Relaxed point defects in S4GeCu2Sr (I-42m)

Each is one defect in a periodic cell, named by the atoms that it adds and removes. Nearby atoms may have rearranged, and its site needn't be the most stable one. Unless it was free, the lattice is the bulk crystal's, which may come from another functional.

One S vacancy (Cu12Ge6S23Sr6, charge -2), relaxed in r2SCAN:
47
Lattice="-6.2671 0 8.3037 -6.2671 0 -8.3037 -3.1335 -9.4006 -4.1518" pbc="T T T"
S -7.56 -4.981 -9.77
Ge -6.376 -6.312 -8.384
Sr -9.656 -9.333 -8.347
S -7.661 -7.53 -7.047
S -7.447 -1.277 -7.008
Cu -6.555 -3.286 -6.537
Cu -9.475 -6.28 -6.241
Cu -6.317 -9.388 -6.138
Cu -12.679 -9.387 -6.028
S -4.364 -1.54 -5.557
S -4.447 -8.216 -5.54
S -10.696 -8.198 -5.371
S -8.135 -4.488 -5.379
Sr -12.656 -6.268 -4.215
Sr -6.188 -6.374 -4.085
Ge -9.404 -3.191 -4.11
Ge -15.429 -9.027 -3.917
S -4.627 -4.106 -3.047
S -10.624 -4.543 -2.838
S -8.192 -1.895 -2.76
S -8.112 -8.229 -2.703
Cu -6.148 -9.381 -2.357
S -4.308 -7.578 -2.139
Cu -9.203 -6.247 -2.058
Cu -3.31 -5.645 -2.07
Cu -12.517 -3.143 -2.039
Cu -6.429 -3.144 -2.015
S -11.273 -7.548 -1.364
S -11.325 -1.361 -1.279
S -4.992 -1.247 -1.323
S -7.358 -5.167 -1.239
Sr -9.397 -3.241 -0.143
Ge -6.048 -6.715 0.064
Sr -3.151 -3.101 0.085
Ge -6.226 -0.045 0.052
Sr -9.29 -9.383 0.312
S -11.385 -4.977 1.2
S -7.446 -1.45 1.245
S -5.017 -5.035 1.365
S -7.647 -7.434 1.681
Cu -6.162 -3.183 2.075
Cu -9.583 -6.243 2.191
Cu -8.928 -0.15 2.353
S -8.283 -4.329 2.777
S -4.369 -1.878 2.904
Ge -9.467 -2.919 4.04
S -8.163 -1.884 5.496

One Sr vacancy (Cu12Ge6S24Sr5, charge -2), relaxed in r2SCAN:
47
Lattice="-6.2671 0 8.3037 -6.2671 0 -8.3037 -3.1335 -9.4006 -4.1518" pbc="T T T"
S -7.513 -5.033 -9.666
Ge -6.309 -6.309 -8.269
S -7.564 -1.292 -7.139
S -7.603 -7.566 -7.012
Cu -12.421 -9.37 -6.27
Cu -9.391 -6.304 -6.204
Cu -6.3 -3.043 -6.246
S -4.405 -8.151 -5.569
S -8.12 -4.395 -5.453
S -4.469 -1.813 -5.474
S -10.652 -8.105 -5.358
Sr -6.265 -6.328 -4.157
Sr -12.534 -6.238 -4.161
Ge -3.204 -3.096 -4.216
Ge -9.333 -3.097 -4.101
S -14.403 -8.113 -2.965
S -4.415 -4.396 -2.863
S -10.641 -4.394 -2.823
S -8.068 -1.813 -2.839
S -8.125 -8.153 -2.748
Cu -9.391 -6.263 -2.066
Cu -3.133 -6.314 -2.114
Cu -12.553 -3.132 -2.114
Cu -6.235 -3.043 -2.068
Cu -3.257 -0.018 -2.115
Cu -12.639 -9.37 -2.045
S -11.266 -1.257 -1.414
S -4.928 -7.56 -1.318
S -11.28 -7.538 -1.306
S -7.501 -4.982 -1.312
S -4.967 -1.29 -1.179
Ge -6.221 -6.309 -0.051
Sr -3.132 -3.228 -0.009
Sr -9.406 -3.096 -0.009
Ge -6.262 0 0.062
S -7.513 -7.542 1.29
S -11.301 -4.984 1.301
S -5.023 -5.03 1.346
S -7.544 -1.251 1.39
Cu -9.405 -6.263 2.064
Cu -6.253 -3.129 2.101
Cu -3.008 -0.013 2.104
S -8.162 -4.389 2.806
S -4.349 -1.88 2.838
Sr -6.265 -0.033 4.141
S -8.185 -1.878 5.446
Ge -6.269 -0.003 8.225

One Sr vacancy (Cu12Ge6S24Sr5, charge -1, atomic moments summing to 0.9 μB), relaxed in r2SCAN:
47
Lattice="-6.2671 0 8.3037 -6.2671 0 -8.3037 -3.1335 -9.4006 -4.1518" pbc="T T T"
S -7.509 -5.024 -9.661
Ge -6.309 -6.304 -8.271
S -7.559 -1.289 -7.142
S -7.593 -7.564 -6.996
Cu -12.405 -9.37 -6.279
Cu -9.397 -6.311 -6.23
Cu -6.299 -3.043 -6.242
S -4.405 -8.153 -5.578
S -8.123 -4.395 -5.47
S -4.482 -1.814 -5.456
S -10.652 -8.105 -5.359
Sr -6.265 -6.322 -4.16
Sr -12.536 -6.224 -4.161
Ge -3.2 -3.1 -4.212
Ge -9.335 -3.103 -4.103
S -14.405 -8.112 -2.954
S -4.409 -4.401 -2.855
S -10.639 -4.394 -2.818
S -8.058 -1.818 -2.847
S -8.128 -8.155 -2.735
Cu -9.388 -6.26 -2.061
Cu -3.126 -6.315 -2.081
Cu -12.549 -3.128 -2.11
Cu -6.228 -3.046 -2.074
Cu -3.255 -0.024 -2.124
Cu -12.649 -9.381 -2.032
S -11.255 -1.251 -1.418
S -4.941 -7.562 -1.339
S -11.293 -7.536 -1.324
S -7.502 -4.984 -1.313
S -4.973 -1.286 -1.184
Ge -6.221 -6.307 -0.054
Sr -3.132 -3.218 -0.012
Sr -9.405 -3.102 -0.009
Ge -6.262 -0.002 0.069
S -7.505 -7.54 1.298
S -11.304 -4.985 1.305
S -5.025 -5.026 1.341
S -7.55 -1.253 1.395
Cu -9.41 -6.262 2.062
Cu -6.255 -3.128 2.102
Cu -3.013 -0.027 2.102
S -8.166 -4.39 2.799
S -4.354 -1.884 2.843
Sr -6.269 -0.03 4.143
S -8.18 -1.882 5.447
Ge -6.266 0 8.221

One Cu vacancy (Cu11Ge6S24Sr6, charge -1), relaxed in r2SCAN:
47
Lattice="-6.2671 0 8.3037 -6.2671 0 -8.3037 -3.1335 -9.4006 -4.1518" pbc="T T T"
S -7.416 -4.912 -9.675
Sr -9.378 -9.361 -8.404
S -7.533 -7.496 -7.025
S -7.533 -1.301 -7.013
Cu -6.252 -3.125 -6.255
Cu -12.538 -9.369 -6.243
Cu -6.266 -9.335 -6.226
Cu -9.399 -6.259 -6.24
S -10.684 -8.117 -5.484
S -8.108 -4.415 -5.491
S -4.376 -1.905 -5.484
S -4.367 -8.135 -5.428
Ge -9.418 -9.375 -4.162
Ge -9.377 -3.15 -4.185
Sr -12.562 -6.289 -4.058
Sr -6.229 -6.275 -4.069
Ge -3.174 -3.144 -4.089
S -8.146 -1.828 -2.88
S -14.341 -8.214 -2.77
S -8.186 -8.127 -2.819
S -10.62 -4.398 -2.848
S -4.481 -4.311 -2.754
Cu -6.299 -3.033 -2.22
Cu -9.403 -6.257 -2.062
Cu -12.47 -3.086 -1.969
S -5.101 -7.619 -1.369
S -11.252 -7.529 -1.311
S -7.537 -4.995 -1.321
S -11.251 -1.248 -1.34
S -4.996 -1.189 -1.333
Sr -3.144 -3.179 -0.086
Ge -6.277 -6.312 -0.041
Ge -12.523 -6.223 -0.031
Sr -9.421 -3.155 0.012
Ge -12.492 -0.002 0.043
S -7.558 -7.511 1.335
S -5.012 -5.035 1.28
S -7.523 -1.285 1.309
S -11.256 -5.027 1.36
Cu -9.365 -0.043 1.978
Cu -9.392 -6.255 2.104
Cu -6.296 -3.196 2.055
Cu -3.196 -0.052 2.189
S -4.408 -1.916 2.789
S -8.134 -4.404 2.904
Sr -6.258 -0.019 4.151
S -8.17 -1.832 5.496

One Ge vacancy (Cu12Ge5S24Sr6, charge -4), loosely relaxed in r2SCAN:
47
Lattice="-6.2671 0 8.3037 -6.2671 0 -8.3037 -3.1335 -9.4006 -4.1518" pbc="T T T"
S -7.415 -4.893 -9.651
S -7.674 -7.526 -7.13
S -7.582 -1.242 -6.968
Cu -6.331 -3.033 -6.474
Cu -6.242 -9.316 -6.175
Cu -9.507 -6.333 -6.246
S -4.295 -1.923 -5.569
S -4.427 -8.118 -5.512
S -8.236 -4.492 -5.503
S -10.691 -8.176 -5.449
Sr -6.27 -0.002 -4.666
Sr -6.233 -6.362 -4.307
Ge -9.395 -3.164 -4.155
Ge -3.132 -3.16 -4.152
Sr -12.566 -6.363 -4.001
S -8.001 -1.889 -2.979
S -8.103 -8.175 -2.856
S -4.419 -4.469 -2.89
S -14.373 -8.119 -2.799
S -10.555 -4.496 -2.812
Cu -3.057 -6.311 -2.229
Cu -6.195 -3.125 -2.196
Cu -12.561 -9.314 -2.134
Cu -9.289 -6.336 -2.048
Cu -9.411 -0.061 -1.989
Cu -12.404 -3.047 -1.858
S -5.093 -7.452 -1.418
S -7.548 -4.94 -1.271
S -4.968 -1.264 -1.313
S -11.216 -1.231 -1.33
S -11.124 -7.526 -1.177
Sr -9.513 -3.056 -0.078
Ge -12.534 -6.259 -0.005
Ge -6.264 -6.221 -0.002
Ge -6.265 -0.034 0.002
Sr -3.011 -3.06 0.079
S -11.37 -4.91 1.339
S -4.985 -4.943 1.275
S -7.567 -1.257 1.32
S -7.433 -7.454 1.415
Cu -3.12 -0.061 1.992
Cu -9.463 -6.317 2.226
Cu -6.333 -3.125 2.191
S -8.113 -4.464 2.882
S -4.528 -1.889 2.977
Sr -6.263 -0.005 4.662
S -8.241 -1.921 5.568

One Ge vacancy (Cu12Ge5S24Sr6, charge -3, atomic moments summing to 0.8 μB), loosely relaxed in r2SCAN:
47
Lattice="-6.2671 0 8.3037 -6.2671 0 -8.3037 -3.1335 -9.4006 -4.1518" pbc="T T T"
S -7.429 -4.897 -9.639
S -7.664 -7.514 -7.12
S -7.565 -1.214 -6.938
Cu -6.39 -3.046 -6.374
Cu -6.272 -9.281 -6.228
Cu -9.493 -6.321 -6.237
S -4.421 -8.141 -5.555
S -4.309 -1.921 -5.555
S -10.685 -8.183 -5.458
S -8.218 -4.488 -5.474
Sr -6.277 -0.008 -4.585
Sr -6.224 -6.374 -4.271
Ge -9.4 -3.156 -4.151
Sr -12.565 -6.368 -4.036
S -4.409 -4.466 -2.872
S -8.011 -1.902 -2.948
S -8.108 -8.178 -2.848
S -14.374 -8.137 -2.767
S -10.587 -4.475 -2.817
Cu -3.023 -6.296 -2.239
Cu -12.528 -9.281 -2.089
Cu -9.298 -6.315 -2.061
Cu -6.208 -3.145 -2.128
Cu -9.381 -0.102 -2.037
Cu -12.391 -3.05 -1.9
S -5.081 -7.464 -1.42
S -11.23 -1.204 -1.367
S -7.552 -4.953 -1.263
S -4.967 -1.258 -1.326
S -11.128 -7.513 -1.2
Sr -9.507 -3.039 -0.085
Ge -12.528 -6.256 -0.006
Ge -6.261 -6.237 -0.002
Ge -6.264 -0.035 0.002
Sr -3.019 -3.038 0.088
S -4.975 -4.955 1.266
S -11.373 -4.903 1.343
S -7.564 -1.258 1.326
S -7.441 -7.467 1.412
Cu -3.141 -0.091 2.026
Cu -6.319 -3.146 2.132
Cu -9.502 -6.3 2.229
S -8.123 -4.465 2.863
S -4.511 -1.901 2.938
Ge -9.398 -3.164 4.15
Sr -6.25 -0.01 4.567
S -8.224 -1.917 5.548

One interstitial S atom (Cu12Ge6S25Sr6, charge -2), relaxed in r2SCAN:
49
Lattice="-6.2671 0 8.3037 -6.2671 0 -8.3037 -3.1335 -9.4006 -4.1518" pbc="T T T"
Ge -9.399 -9.351 -12.391
S -7.36 -4.864 -9.628
Sr -9.596 -9.329 -8.391
S -7.54 -7.546 -7.04
S -7.579 -1.276 -6.984
Cu -9.412 -6.347 -6.29
Cu -6.322 -3.08 -6.242
Cu -6.306 -9.37 -6.143
Cu -12.862 -9.055 -6.034
S -10.7 -8.204 -5.456
S -8.139 -4.481 -5.516
S -4.439 -1.739 -5.52
S -4.433 -8.133 -5.422
Sr -12.511 -6.181 -4.233
Sr -6.228 -6.261 -4.058
Ge -9.346 -3.249 -4.125
S -8.087 -8.258 -2.864
S -14.269 -8.111 -2.871
S -4.274 -4.236 -2.885
S -10.627 -4.435 -2.756
S -7.93 -2.162 -2.813
Cu -6.282 -3.545 -2.224
Cu -2.793 -6.012 -2.131
Cu -12.439 -2.996 -2.105
Cu -9.413 -6.348 -1.946
S -4.601 -7.157 -1.71
S -4.988 -1.272 -1.379
S -11.218 -7.578 -1.25
S -7.506 -5.281 -1.286
S -11.207 -1.244 -1.202
Ge -6.19 -6.709 -0.073
Sr -9.272 -3.223 -0.06
S -6.2 -9.018 0.011
Ge -12.504 -6.259 0.004
Sr -3.182 -3.206 -0.03
Ge -6.259 -0.063 -0.031
Sr -9.121 -9.283 0.113
S -4.976 -5.214 1.178
S -11.331 -4.893 1.314
S -7.478 -1.322 1.319
S -7.782 -7.105 1.678
Cu -9.288 -0.002 1.934
Cu -3.35 -0.399 2.032
Cu -6.237 -3.51 2.082
Cu -9.671 -6.078 2.209
S -8.211 -4.249 2.863
S -4.563 -2.191 2.869
Ge -9.374 -2.865 4.134
S -8.03 -1.717 5.468

One interstitial S atom (Cu12Ge6S25Sr6, charge -1, atomic moments summing to 0.8 μB), relaxed in r2SCAN:
49
Lattice="-6.2671 0 8.3037 -6.2671 0 -8.3037 -3.1335 -9.4006 -4.1518" pbc="T T T"
Ge -9.401 -9.343 -12.399
S -7.372 -4.885 -9.624
Sr -9.563 -9.332 -8.376
S -7.534 -7.547 -7.022
S -7.573 -1.261 -6.983
Cu -9.399 -6.343 -6.3
Cu -6.32 -3.079 -6.244
Cu -6.304 -9.391 -6.135
Cu -12.83 -9.08 -6.041
S -8.148 -4.455 -5.532
S -4.434 -1.76 -5.523
S -10.681 -8.193 -5.443
S -4.443 -8.14 -5.438
Sr -12.472 -6.176 -4.182
Sr -6.271 -6.267 -4.102
Ge -9.35 -3.235 -4.124
S -8.094 -8.24 -2.861
S -14.264 -8.123 -2.867
S -4.294 -4.278 -2.898
S -7.943 -2.137 -2.811
S -10.609 -4.424 -2.737
Cu -6.293 -3.533 -2.24
Cu -2.821 -6.034 -2.126
Cu -12.452 -3.023 -2.115
Cu -9.416 -6.352 -1.945
S -4.635 -7.187 -1.739
S -4.989 -1.279 -1.377
S -11.227 -7.579 -1.266
S -7.521 -5.262 -1.273
S -11.235 -1.249 -1.224
Ge -6.178 -6.642 -0.082
Sr -9.293 -3.202 -0.051
S -6.221 -8.939 0.022
Ge -12.504 -6.271 0.007
Sr -3.168 -3.193 -0.031
Ge -6.248 -0.069 -0.022
Sr -9.173 -9.296 0.095
S -4.962 -5.198 1.181
S -11.329 -4.909 1.325
S -7.467 -1.33 1.323
S -7.749 -7.14 1.726
Cu -3.328 -0.35 2.033
Cu -9.284 -0.022 1.951
Cu -6.227 -3.47 2.062
Cu -9.632 -6.088 2.223
S -8.184 -4.28 2.848
S -4.552 -2.155 2.874
Ge -9.385 -2.911 4.121
S -8.05 -1.758 5.459

One interstitial Sr atom (Cu12Ge6S24Sr7, charge +2), loosely relaxed in r2SCAN:
49
Lattice="-6.2671 0 8.3037 -6.2671 0 -8.3037 -3.1335 -9.4006 -4.1518" pbc="T T T"
S -7.383 -4.939 -9.666
S -7.648 -1.25 -7.07
S -7.421 -7.461 -6.929
Cu -6.226 -9.388 -6.339
Cu -6.233 -3.193 -6.204
Cu -9.353 -6.28 -6.15
Cu -12.499 -9.341 -5.984
S -4.364 -1.914 -5.592
S -8.142 -4.353 -5.515
S -10.59 -8.153 -5.432
S -4.391 -8.152 -5.437
Sr -6.24 -6.176 -4.21
Ge -3.185 -3.173 -4.177
Ge -15.629 -9.381 -4.106
Ge -9.425 -3.244 -4.077
Sr -5.922 0 -4.073
Sr -12.435 -6.244 -4.038
S -8.095 -1.81 -2.924
S -8.011 -8.176 -2.842
S -14.38 -8.137 -2.777
S -4.476 -4.336 -2.832
S -10.525 -4.444 -2.619
Cu -12.514 -9.397 -2.151
Cu -6.332 -3.116 -2.158
Cu -2.952 -6.015 -2.083
Cu -12.453 -3.058 -1.967
Cu -9.311 -6.341 -1.94
S -11.232 -7.554 -1.355
S -7.455 -5.03 -1.294
S -11.229 -1.232 -1.282
S -4.576 -7.239 -1.152
S -4.887 -1.24 -1.205
Ge -12.448 -6.247 -0.022
Sr -3.168 -3.391 0.013
Sr -9.348 -3.164 0.027
Ge -6.144 -6.189 0.057
Ge -6.263 -0.032 0.076
Cu -3.22 -0.191 0.251
S -7.495 -7.618 1.183
S -11.207 -5.018 1.316
S -7.505 -1.28 1.413
S -5.043 -5.038 1.547
Cu -9.365 -6.377 2.032
Cu -6.516 -3.266 2.187
S -8.205 -4.554 2.921
S -4.727 -2.164 3.059
Sr -3.089 -0.001 3.301
Sr -6.519 -0.076 4.292
S -8.237 -1.957 5.541

One interstitial Cu atom (Cu13Ge6S24Sr6, charge +1), relaxed in r2SCAN:
49
Lattice="-6.2671 0 8.3037 -6.2671 0 -8.3037 -3.1335 -9.4006 -4.1518" pbc="T T T"
S -7.343 -4.903 -9.458
Sr -9.098 -9.277 -8.181
Ge -6.176 -0.023 -8.153
S -7.287 -1.542 -6.945
S -7.372 -7.486 -6.798
Cu -12.644 -9.393 -6.411
Cu -5.692 -3.012 -6.375
Cu -6.197 -9.391 -6.173
Cu -9.575 -6.287 -6.157
S -10.733 -8.209 -5.73
S -8.307 -4.505 -5.584
S -4.323 -8.19 -5.317
S -4.167 -1.802 -5.254
Cu -8.44 -0.775 -5.148
Ge -9.492 -3.174 -4.307
Sr -12.443 -6.373 -4.189
Sr -6.249 -6.226 -4.202
S -8.454 -7.874 -3.159
S -8.204 -1.799 -3.101
S -10.78 -4.292 -2.893
S -4.279 -4.545 -2.761
S -14.358 -8.123 -2.646
Cu -9.579 -6.102 -2.176
Cu -2.674 -6.089 -2.248
Cu -7.117 -9.076 -1.963
Cu -12.431 -9.328 -1.919
Cu -6.145 -3.223 -1.923
Cu -12.437 -3.002 -1.89
S -7.515 -5.027 -1.534
S -5.213 -7.844 -1.405
S -5.046 -1.307 -1.355
S -11.186 -7.497 -1.208
S -11.133 -1.224 -1.186
Ge -6.369 -6.377 -0.148
Ge -6.409 -0.025 -0.144
Sr -9.31 -3.223 -0.041
Ge -12.418 -6.241 0.133
Sr -3.149 -3.186 0.053
S -7.669 -7.546 1.21
S -5.129 -5.081 1.162
S -7.585 -1.243 1.279
S -11.122 -5.01 1.47
Cu -6.359 -3.196 1.921
Cu -9.319 -6.293 2.197
S -4.532 -1.847 2.675
S -8.041 -4.425 2.931
Ge -9.27 -3.198 4.309
Sr -6.413 -0.126 4.303
S -8.145 -1.933 5.756

One interstitial Ge atom (Cu12Ge7S24Sr6, charge +2), relaxed in r2SCAN:
49
Lattice="-6.2671 0 8.3037 -6.2671 0 -8.3037 -3.1335 -9.4006 -4.1518" pbc="T T T"
S -7.495 -4.991 -9.634
Ge -6.268 -6.269 -8.304
S -7.563 -1.256 -7.013
S -7.502 -7.533 -6.947
Cu -9.429 -6.352 -6.257
Cu -6.287 -3.113 -6.224
Cu -12.784 -9.047 -5.903
S -8.182 -4.435 -5.62
S -10.707 -8.186 -5.467
S -4.396 -8.138 -5.489
S -4.351 -1.933 -5.533
Ge -3.136 -9.382 -4.155
Sr -6.305 -6.228 -4.247
Ge -9.398 -3.344 -4.161
Sr -6.052 -0.025 -4.189
Sr -12.493 -6.22 -4.052
Ge -9.388 -0.28 -4.112
S -8 -2.026 -2.995
S -8.106 -8.187 -2.853
S -14.399 -8.146 -2.824
S -4.388 -4.466 -2.849
S -10.62 -4.42 -2.692
Cu -6.062 -9.1 -2.366
Cu -9.38 -6.351 -2.06
Cu -3.042 -6.243 -2.078
Cu -6.168 -3.212 -2.088
Cu -12.523 -3.122 -2.09
Cu -3.131 -0.018 -2.067
S -11.301 -7.528 -1.362
S -7.517 -5.002 -1.386
S -5.016 -1.284 -1.372
S -11.234 -1.254 -1.291
S -4.87 -7.427 -1.229
Ge -6.272 -6.177 0.003
Sr -9.382 -3.18 0.042
Sr -3.147 -3.175 -0.048
Ge -6.273 -0.067 -0.006
S -7.696 -7.394 1.24
S -11.318 -4.976 1.323
S -5.016 -4.994 1.373
S -7.518 -1.289 1.364
Cu -9.507 -6.204 2.071
Cu -6.352 -3.203 2.097
Cu -9.398 -0.022 2.069
S -8.136 -4.455 2.857
S -4.504 -2 2.975
Ge -9.397 -3.179 4.154
Sr -6.468 -0.017 4.173
S -8.176 -1.926 5.531

One interstitial Ge atom (Cu12Ge7S24Sr6, charge +1, atomic moments summing to 0.6 μB), relaxed in r2SCAN:
49
Lattice="-6.2671 0 8.3037 -6.2671 0 -8.3037 -3.1335 -9.4006 -4.1518" pbc="T T T"
S -7.463 -4.962 -9.639
Ge -6.268 -6.273 -8.305
S -7.52 -7.554 -6.985
S -7.572 -1.262 -7.042
Cu -9.475 -6.411 -6.258
Cu -6.32 -3.095 -6.263
Cu -6.273 -9.398 -6.242
Cu -12.863 -9.043 -6.078
S -8.184 -4.503 -5.62
S -10.741 -8.232 -5.501
S -4.387 -8.132 -5.491
S -4.369 -1.888 -5.549
Sr -6.284 -6.254 -4.198
Ge -9.401 -3.43 -4.15
Ge -3.134 -3.105 -4.154
Ge -9.401 -0.443 -4.153
Sr -6.171 -0.011 -4.219
Sr -12.518 -6.255 -4.105
S -7.999 -2.112 -2.993
S -4.362 -4.431 -2.893
S -8.063 -8.234 -2.805
S -14.417 -8.133 -2.813
S -10.622 -4.502 -2.684
Cu -5.941 -9.041 -2.229
Cu -12.527 -9.399 -2.062
Cu -2.987 -6.166 -2.084
Cu -6.121 -3.199 -2.132
Cu -9.33 -6.412 -2.045
Cu -12.487 -3.093 -2.042
S -7.499 -4.967 -1.396
S -5.015 -1.277 -1.371
S -11.283 -7.554 -1.323
S -4.806 -7.288 -1.251
S -11.228 -1.263 -1.264
Ge -6.268 -6.155 -0.002
Sr -9.373 -3.181 0.042
Sr -3.162 -3.179 -0.05
Ge -6.267 -0.056 -0.003
S -7.728 -7.286 1.253
S -11.341 -4.963 1.334
S -5.037 -4.965 1.389
S -7.519 -1.278 1.366
Cu -9.549 -6.165 2.084
Cu -6.412 -3.201 2.139
S -8.173 -4.43 2.888
S -4.535 -2.113 2.99
Ge -9.4 -9.387 4.15
Sr -6.362 -0.011 4.217
S -8.165 -1.886 5.541

S in place of one Sr atom (Cu12Ge6S25Sr5, charge -2), loosely relaxed in r2SCAN:
48
Lattice="-6.2671 0 8.3037 -6.2671 0 -8.3037 -3.1335 -9.4006 -4.1518" pbc="T T T"
S -7.549 -5.118 -9.636
Ge -6.282 -6.37 -8.277
S -7.815 -1.073 -7.128
S -7.63 -7.589 -7.043
Cu -12.216 -8.876 -6.553
Cu -6.317 -9.317 -6.21
Cu -9.288 -6.237 -6.082
S -4.36 -8.162 -5.661
Cu -6.447 -1.739 -5.547
S -10.522 -8.044 -5.359
S -8.203 -4.327 -5.393
Sr -6.264 -6.256 -4.382
Sr -12.526 -6.272 -4.154
Ge -9.598 -3.15 -4.126
S -6.697 -1.638 -3.415
S -14.387 -8.185 -3.064
S -4.246 -4.598 -3.003
S -8.105 -8.056 -2.767
S -10.692 -4.477 -2.734
S -8.622 -1.633 -2.671
Cu -6.086 -8.846 -2.303
Cu -9.257 -6.178 -2.206
Cu -12.556 -9.318 -2.124
Cu -3.062 -6.431 -2.135
Cu -5.738 -3.188 -2.094
Cu -12.824 -3.202 -1.997
S -11.286 -7.574 -1.352
S -7.339 -4.849 -1.435
S -11.474 -1.503 -1.326
S -4.746 -7.547 -1.089
S -4.651 -1.29 -0.969
Ge -6.172 -6.207 -0.106
Sr -9.427 -3.205 0.005
Ge -6.148 -0.032 0.028
Sr -3.042 -3.343 0.188
S -7.587 -7.492 1.078
S -7.52 -1.262 1.249
S -11.281 -5.083 1.297
S -5.044 -5.059 1.415
Cu -9.395 -6.257 1.895
Cu -6.341 -3.156 2.051
S -10.531 -1.86 2.525
S -8.11 -4.445 2.738
S -4.54 -1.953 2.809
Ge -9.446 -3.161 3.982
Sr -6.338 -0.081 4.121
S -8.25 -1.914 5.363
Ge -6.335 -0.051 8.182

S in place of one Sr atom (Cu12Ge6S25Sr5, charge -1, atomic moments summing to 0.9 μB), relaxed in r2SCAN:
48
Lattice="-6.2671 0 8.3037 -6.2671 0 -8.3037 -3.1335 -9.4006 -4.1518" pbc="T T T"
S -7.524 -5.102 -9.65
Ge -6.273 -6.38 -8.291
S -7.629 -7.598 -7.06
S -7.819 -1.073 -7.12
Cu -12.239 -8.858 -6.525
Cu -6.342 -9.356 -6.229
Cu -9.277 -6.233 -6.102
S -4.375 -8.181 -5.656
Cu -6.469 -1.877 -5.586
S -10.524 -8.034 -5.359
S -8.165 -4.316 -5.414
Sr -6.265 -6.268 -4.376
Ge -9.586 -3.166 -4.155
Sr -12.512 -6.258 -4.141
S -6.683 -1.612 -3.447
S -14.382 -8.187 -3.049
S -4.257 -4.587 -2.98
S -8.107 -8.064 -2.76
S -10.669 -4.461 -2.736
S -8.607 -1.599 -2.731
Cu -6.09 -8.856 -2.298
Cu -9.245 -6.168 -2.212
Cu -12.566 -9.34 -2.119
Cu -3.032 -6.427 -2.098
Cu -5.712 -3.111 -2.081
Cu -12.823 -3.155 -1.959
S -11.272 -7.572 -1.377
S -7.333 -4.838 -1.446
S -11.45 -1.476 -1.321
S -4.749 -7.541 -1.095
S -4.706 -1.293 -0.977
Ge -6.173 -6.196 -0.105
Sr -9.439 -3.217 -0.004
Ge -6.189 -0.015 0.052
Sr -3.038 -3.346 0.171
S -7.593 -7.475 1.083
S -11.285 -5.096 1.301
S -7.548 -1.269 1.27
S -5.039 -5.057 1.421
Cu -9.411 -6.277 1.883
Cu -6.356 -3.169 2.083
S -10.54 -1.874 2.557
S -8.118 -4.458 2.746
S -4.543 -1.969 2.793
Ge -9.43 -3.17 4
Sr -6.323 -0.081 4.12
S -8.255 -1.901 5.376
Ge -6.33 -0.047 8.192

S in place of one Sr atom (Cu12Ge6S25Sr5, charge -3, atomic moments summing to 0.7 μB), loosely relaxed in r2SCAN:
48
Lattice="-6.2671 0 8.3037 -6.2671 0 -8.3037 -3.1335 -9.4006 -4.1518" pbc="T T T"
S -7.563 -5.136 -9.644
S -7.603 -7.746 -7.163
S -7.829 -1.066 -7.104
Cu -12.234 -8.684 -6.353
Cu -9.233 -6.341 -6.18
S -4.364 -1.89 -5.777
S -4.353 -8.177 -5.681
S -8.114 -4.483 -5.65
Cu -6.562 -1.754 -5.43
S -10.488 -7.942 -5.23
Sr -6.278 -6.291 -4.449
Sr -12.513 -6.182 -4.082
Ge -9.325 -3.143 -4.112
S -6.795 -1.474 -3.304
S -14.39 -8.176 -3.094
S -4.313 -4.571 -3.029
S -8.091 -8.041 -2.737
S -10.66 -4.444 -2.734
S -8.707 -1.427 -2.438
Cu -6.08 -8.834 -2.287
Cu -3.079 -6.402 -2.163
Cu -9.267 -6.159 -2.242
Cu -12.613 -9.383 -2.118
Cu -5.779 -3.1 -2.112
Cu -3.14 -0.008 -2.121
Cu -12.813 -3.238 -2.001
S -7.338 -4.824 -1.451
S -11.297 -7.646 -1.394
S -11.523 -1.516 -1.316
S -4.744 -7.514 -1.092
S -4.65 -1.293 -0.943
Ge -6.186 -6.179 -0.112
Ge -0.092 -0.053 -0.113
Ge -12.546 -6.436 -0.021
Sr -9.444 -3.194 -0.03
Ge -6.136 -0.025 0.067
Sr -3.067 -3.36 0.223
S -7.602 -7.491 1.042
S -11.249 -5.152 1.232
S -7.508 -1.276 1.276
S -5.065 -5.082 1.44
Cu -9.355 -6.264 1.826
Cu -6.298 -3.147 2.122
S -8.129 -4.423 2.718
S -4.451 -2.002 2.821
Ge -9.487 -3.157 3.96
Sr -6.281 -0.145 4.08
S -8.254 -1.934 5.337

S in place of one Cu atom (Cu11Ge6S25Sr6, charge +1), loosely relaxed in r2SCAN:
48
Lattice="-6.2671 0 8.3037 -6.2671 0 -8.3037 -3.1335 -9.4006 -4.1518" pbc="T T T"
Ge -9.44 -9.391 -12.375
S -7.532 -7.538 -6.991
S -7.552 -1.304 -6.958
Cu -6.279 -3.127 -6.253
Cu -6.232 -9.363 -6.182
Cu -12.563 -9.293 -6.239
Cu -9.4 -6.255 -6.231
S -10.658 -8.139 -5.543
S -8.145 -4.425 -5.456
S -4.37 -8.081 -5.392
S -4.384 -1.859 -5.428
Ge -9.418 -9.38 -4.173
Sr -12.538 -6.31 -4.246
Ge -9.416 -3.147 -4.159
Ge -3.128 -3.107 -4.085
Sr -6.335 -0.01 -4.11
Sr -6.264 -6.244 -4.038
S -8.234 -8.101 -2.837
S -10.745 -4.359 -2.847
S -8.232 -1.851 -2.797
S -4.489 -4.212 -2.727
S -14.284 -8.303 -2.597
Cu -12.303 -2.754 -2.326
S -2.732 -6.331 -2.107
Cu -6.34 -3.001 -2.107
Cu -9.425 -6.206 -2.011
S -13.666 -5.082 -1.578
S -5.225 -7.759 -1.379
S -11.248 -7.537 -1.357
S -7.529 -4.989 -1.375
S -4.971 -1.198 -1.319
S -11.154 -1.132 -1.18
Sr -9.341 -9.36 -0.057
Ge -6.296 -6.325 -0.081
Sr -3.137 -3.161 -0.051
Ge -12.51 -6.335 0.008
Sr -9.381 -3.171 0.008
S -5 -5.063 1.221
S -7.595 -7.455 1.335
S -11.324 -4.981 1.289
S -7.463 -1.345 1.289
Cu -6.283 -3.273 2.039
Cu -9.464 -6.201 2.117
Cu -3.361 -0.115 2.133
Cu -9.201 -0.172 2.19
S -4.463 -1.965 2.796
S -8.178 -4.389 2.864
S -8.069 -1.839 5.519
